Crystal record: Cs4IrRhBr10 (I4/mmm)

Cs4IrRhBr10 was built from Cs2RhCl5 (P4/mmm; itself a constructed crystal) by replacing Cl by Br, then replacing 50% of the Rh by Ir in an ordered pattern.

Structure relaxed by PBEsol in the program VASP. Also run on that structure: r2SCAN (VASP). Relaxed separately: the machine-learned potential PET-OMat-S.

Computing times, on virtual CPUs of a shared Intel Xeon server
Method | k-points | One run
PBEsol (VASP) | 5×5×5 | 2.6 min on 16 CPUs
r2SCAN (VASP) | 5×5×5 | 16 min on 12 CPUs
HSE06 (VASP) | 3×3×3 | 61 min on 16 CPUs
PET-OMat-S | n/a | under 1 s on 1 CPU
One run is the wall time to compute the 16-atom cell from scratch, at fixed geometry with those k-points, plus any analysis of its bands, orbitals and charges, which differs between methods.

A machine-learned potential finds that this structure, once disturbed, distorts and gains at least 9 meV per atom. PBEsol often misses the gap of magnetic compounds like this one. The formation energy's elemental references include the Br2 molecule. The density of states is a broadened average over interpolated bands, and can be 20% or more from the value at the Fermi level itself. The spins were started parallel, and another order may lie lower.

data_Cs4IrRhBr10
_symmetry_space_group_name_H-M 'I4/mmm'
_symmetry_Int_Tables_number 139
_cell_length_a 10.583
_cell_length_b 10.583
_cell_length_c 10.252
_cell_angle_alpha 90
_cell_angle_beta 90
_cell_angle_gamma 90
loop_
_atom_site_label
_atom_site_fract_x
_atom_site_fract_y
_atom_site_fract_z
Br1 0 0 0.2487
Br2 0 0.2343 0
Br3 0 0.2343 0.5
Ir1 0 0 0
Rh1 0 0 0.5
Cs1 0.25 0.25 0.25

At 0 K, PET-OMat-S finds it unstable, with imaginary vibration at the zone centre (down to 54i cm⁻¹).

Method | Formation energy (eV/atom) | Spin moment per atom (μB) | Volume per atom (Å³) | Density of states within 0.4 eV of E_F (states/eV per atom)
PBEsol | −1.196 | 0.07 | 35.89 | 0.77
PET-OMat-S | −1.203 | n/a | 40.12 | n/a
r2SCAN | n/a | 0.03 | n/a | 0.61

It has no band gap in PBEsol, and the states at the Fermi level are mainly Ir d, Rh d and Br p.